Relaxed surfaces of NiPd2Te2 (P321)

Miller indices refer to the conventional cell with roughly a = 6.7 Å, c = 7.9 Å. A slab's termination, or an adsorbate's site, needn't be the most stable one. Unless it was free, the lattice is the bulk crystal's, which may come from another functional.

A (10-11) slab (9 Ni, 18 Pd and 18 Te atoms), relaxed in r2SCAN:
45
Lattice="6.6596 0 0 3.3298 9.804 0 0 0 26.2431" pbc="T T F"
Te 3.279 4.839 7.103
Te 6.584 1.321 7.164
Te 6.631 8.205 7.248
Pd 5.712 3.867 7.373
Pd 9.102 7.348 7.485
Ni 2.261 0.581 7.671
Pd 1.656 3.086 8.359
Pd 4.989 6.453 8.431
Ni 8.259 9.668 8.525
Pd 5.898 2.205 9.608
Te 6.693 4.797 9.611
Pd 2.572 5.561 9.632
Ni 5.894 8.771 9.64
Te 3.356 1.446 9.666
Te 3.382 8.176 9.799
Te 6.701 7.666 11.814
Pd 2.534 0.439 11.947
Te 6.696 1.309 11.937
Pd 5.903 3.884 11.985
Te 3.372 4.684 11.993
Ni 2.561 7.05 11.965
Ni 5.005 6.224 13.122
Pd 8.335 9.42 13.071
Pd 1.675 3.027 13.173
Te 3.366 1.335 14.307
Pd 5.864 2.205 14.296
Ni 2.561 5.398 14.278
Te 3.372 7.764 14.251
Pd 5.903 8.564 14.258
Te 6.701 4.782 14.429
Te 3.382 4.271 16.444
Pd 2.568 0.439 16.635
Te 6.686 1.198 16.578
Ni 5.894 3.676 16.603
Pd 2.572 6.887 16.611
Te 6.693 7.651 16.632
Ni 1.6 2.78 17.718
Pd 4.989 5.995 17.812
Pd 8.316 9.362 17.884
Ni 5.591 2.063 18.573
Pd 2.443 5.1 18.758
Pd 5.712 8.581 18.87
Te 6.631 4.242 18.995
Te 3.255 1.323 19.079
Te 3.279 7.609 19.14

A (01-12) slab (12 Ni, 24 Pd and 24 Te atoms), relaxed in r2SCAN with the first 24 atoms held:
60
Lattice="6.6596 0 0 0 13.9967 0 0 0 26.6791" pbc="T T F"
Te 3.33 13.108 11.095
Te 3.33 8.327 11.263
Te 0 10.668 11.25
Te 3.33 3.591 11.365
Te 0 5.932 11.352
Te 0 1.151 11.52
Ni 2.511 1.339 12.138
Pd 2.517 10.713 12.065
Pd 2.503 5.959 12.208
Ni 4.968 2.508 12.941
Pd 4.969 11.893 12.877
Pd 4.969 7.119 13.005
Ni 2.511 3.677 13.744
Pd 2.503 13.053 13.674
Pd 2.517 8.299 13.817
Te 0 3.864 14.362
Te 3.33 1.424 14.517
Te 0 13.08 14.53
Te 0 8.344 14.632
Te 3.33 10.685 14.619
Te 3.33 5.904 14.787
Pd 5.847 1.469 15.332
Ni 5.841 6.092 15.404
Pd 5.833 10.712 15.475
Te 3.572 2.177 7.612
Te 3.658 7.003 7.693
Te 3.772 11.295 7.784
Te 0.317 3.767 8.11
Te 0.756 9.155 8.109
Te 0.348 13.11 8.173
Pd 2.891 4.599 8.649
Pd 2.926 13.812 8.574
Pd 5.707 1.295 8.901
Pd 5.573 5.801 8.928
Ni 3.13 9.186 8.884
Ni 5.95 10.98 8.907
Pd 1.617 7.024 9.525
Ni 1.813 11.469 9.51
Pd 1.723 2.215 9.697
Pd 5.706 8.379 10.036
Ni 5.827 12.996 10.447
Pd 5.872 3.501 10.551
Pd 1.669 11.872 16.142
Ni 1.543 7.43 16.342
Pd 1.604 2.166 16.426
Pd 1.486 4.855 16.471
Ni 5.538 8.417 16.977
Pd 5.578 3.816 17.102
Pd 5.789 13.064 17.203
Ni 4.039 10.916 17.285
Pd 3.911 6.2 17.399
Pd 4.048 1.296 17.597
Te 6.515 6.346 17.971
Te 3.022 8.72 17.952
Pd 1.71 13.792 17.981
Te 6.393 10.516 18.091
Te 3.169 3.694 18.231
Te 6.529 1.588 18.29
Ni 2.024 11.086 18.501
Te 3.812 12.797 18.986

A (10-10) slab (6 Ni, 12 Pd and 12 Te atoms), relaxed in r2SCAN:
30
Lattice="6.6596 0 0 0 7.9281 0 0 0 24.9064" pbc="T T F"
Te 6.282 0.218 7.147
Te 0.199 4.178 7.694
Pd 1.609 6.575 7.879
Pd 1.455 1.738 8.026
Ni 2.481 4.09 8.56
Pd 5.897 6.445 9.108
Te 3.515 2.07 9.551
Ni 5.084 3.985 9.59
Te 3.434 5.997 9.66
Pd 6.042 1.354 9.884
Ni 2.69 3.978 11.075
Pd 1.794 1.348 11.442
Te 0.144 3.534 11.445
Te 0.086 7.207 11.466
Pd 2.594 6.529 12.102
Pd 5.924 1.399 12.804
Te 3.416 0.721 13.44
Te 3.474 4.394 13.461
Pd 5.124 6.58 13.465
Ni 6.019 3.95 13.831
Pd 2.712 6.575 15.023
Te 0.104 1.931 15.246
Ni 1.754 3.943 15.316
Te 0.185 5.858 15.355
Pd 2.568 1.483 15.798
Ni 5.81 3.838 16.346
Pd 4.785 6.19 16.881
Pd 4.938 1.353 17.027
Te 3.529 3.75 17.212
Te 2.952 7.71 17.76

A (20-21) slab (12 Ni, 24 Pd and 24 Te atoms), relaxed in r2SCAN:
60
Lattice="6.6596 0 0 3.3298 16.8725 0 0 0 25.748" pbc="T T F"
Te 6.658 2.704 7.282
Ni 2.293 2.212 7.957
Te 6.192 6.548 8.015
Te 3.365 0.011 8.082
Pd 1.495 4.813 8.163
Pd 9.196 16.166 8.507
Te 3.383 13.638 8.791
Ni 4.93 1.76 8.943
Pd 5.769 4.28 9.271
Pd 8.025 7.749 9.3
Pd 5.808 12.756 9.372
Te 3.321 3.622 9.626
Pd 5.069 15.539 9.681
Te 6.791 10.238 9.776
Ni 2.615 1.219 10.257
Te 6.765 0.705 10.531
Ni 2.461 9.747 10.54
Pd 8.454 12.318 10.502
Te 3.448 7.502 10.817
Pd 5.957 6.661 10.915
Pd 9.331 15.015 11.055
Te 6.803 14.285 11.241
Ni 5.08 9.274 11.49
Te 6.677 4.156 11.736
Pd 6.094 11.776 11.979
Pd 2.528 3.264 12.083
Te 3.518 11.129 12.218
Pd 1.737 6.137 12.34
Te 3.431 0.797 12.661
Ni 5.982 0.208 12.866
Ni 2.653 8.778 12.882
Te 6.761 8.189 13.087
Pd 5.066 2.849 13.408
Te 3.518 14.73 13.53
Pd 5.858 5.723 13.665
Pd 6.094 14.084 13.769
Te 3.347 4.831 14.012
Ni 5.08 16.585 14.258
Te 6.803 11.574 14.507
Pd 2.671 10.845 14.693
Pd 2.627 2.326 14.833
Te 6.778 1.485 14.931
Te 3.435 8.281 15.217
Pd 8.454 13.541 15.246
Ni 9.121 16.112 15.208
Ni 5.945 7.767 15.491
Te 6.791 15.621 15.972
Te 6.651 5.365 16.122
Pd 5.069 10.32 16.067
Pd 4.695 1.238 16.448
Pd 5.808 13.104 16.376
Pd 2.44 4.707 16.477
Ni 1.6 7.226 16.805
Te 3.383 12.221 16.957
Pd 2.537 9.694 17.241
Pd 4.825 4.174 17.585
Te 2.862 2.439 17.733
Te 6.695 8.976 17.666
Ni 5.623 6.775 17.791
Te 3.328 6.283 18.466

A (10-10) slab with OH added as an adsorbate (1 H, 6 Ni, 1 O, 12 Pd and 12 Te atoms), relaxed in RPBE with the first 20 atoms held:
32
Lattice="6.7826 0 0 0 8.0615 0 0 0 25.0944" pbc="T T F"
Te 6.428 0.208 5.906
Te 0.21 4.248 6.453
Pd 1.636 6.655 6.625
Pd 1.489 1.774 6.772
Ni 2.526 4.15 7.335
Pd 5.996 6.549 7.885
Te 3.568 2.101 8.355
Ni 5.178 4.042 8.367
Te 3.494 6.085 8.457
Pd 6.151 1.374 8.66
Ni 2.735 4.041 9.91
Pd 1.823 1.371 10.281
Te 0.143 3.577 10.261
Te 0.083 7.339 10.283
Pd 2.632 6.64 10.94
Pd 6.024 1.421 11.654
Te 3.474 0.722 12.311
Te 3.534 4.485 12.333
Pd 5.215 6.691 12.313
Ni 6.126 4.02 12.685
Pd 2.726 6.705 13.91
Te 0.127 1.998 14.075
Ni 1.785 4.036 14.178
Te 0.139 5.937 14.237
Pd 2.646 1.542 14.738
Ni 6.142 3.86 15.506
Pd 4.792 6.163 15.803
Te 3.489 3.868 16.101
Pd 4.92 1.62 16.401
Te 3.064 7.871 16.658
H 0.55 2.533 17.192
O 6.467 2.979 17.208

A (10-10) slab with OH added as an adsorbate (1 H, 6 Ni, 1 O, 12 Pd and 12 Te atoms), relaxed in RPBE with the first 20 atoms held:
32
Lattice="6.7826 0 0 0 8.0615 0 0 0 25.0944" pbc="T T F"
Te 6.428 0.208 5.906
Te 0.21 4.248 6.453
Pd 1.636 6.655 6.625
Pd 1.489 1.774 6.772
Ni 2.526 4.15 7.335
Pd 5.996 6.549 7.885
Te 3.568 2.101 8.355
Ni 5.178 4.042 8.367
Te 3.494 6.085 8.457
Pd 6.151 1.374 8.66
Ni 2.735 4.041 9.91
Pd 1.823 1.371 10.281
Te 0.143 3.577 10.261
Te 0.083 7.339 10.283
Pd 2.632 6.64 10.94
Pd 6.024 1.421 11.654
Te 3.474 0.722 12.311
Te 3.534 4.485 12.333
Pd 5.215 6.691 12.313
Ni 6.126 4.02 12.685
Te 0.288 1.944 14.021
Te 0.314 5.975 14.021
Pd 2.85 6.756 13.981
Ni 2.149 4.177 14.646
Pd 2.791 1.564 14.762
Ni 6.439 3.901 15.329
Pd 5.112 6.266 15.695
Pd 5.317 1.265 15.871
Te 4.154 3.699 16.195
O 1.224 4.229 16.464
Te 3.263 7.801 16.643
H 1.434 3.409 16.947

A (10-10) slab (6 Ni, 12 Pd and 12 Te atoms), relaxed in RPBE with the first 20 atoms held:
30
Lattice="6.7826 0 0 0 8.0615 0 0 0 25.0944" pbc="T T F"
Te 6.428 0.208 5.906
Te 0.21 4.248 6.453
Pd 1.636 6.655 6.625
Pd 1.489 1.774 6.772
Ni 2.526 4.15 7.335
Pd 5.996 6.549 7.885
Te 3.568 2.101 8.355
Ni 5.178 4.042 8.367
Te 3.494 6.085 8.457
Pd 6.151 1.374 8.66
Ni 2.735 4.041 9.91
Pd 1.823 1.371 10.281
Te 0.143 3.577 10.261
Te 0.083 7.339 10.283
Pd 2.632 6.64 10.94
Pd 6.024 1.421 11.654
Te 3.474 0.722 12.311
Te 3.534 4.485 12.333
Pd 5.215 6.691 12.313
Ni 6.126 4.02 12.685
Pd 2.756 6.687 13.931
Te 0.106 1.977 14.133
Ni 1.788 4.019 14.228
Te 0.175 5.957 14.239
Pd 2.605 1.51 14.712
Ni 5.918 3.906 15.26
Pd 4.877 6.279 15.823
Pd 5.033 1.396 15.965
Te 3.603 3.805 16.141
Te 3.039 7.85 16.687
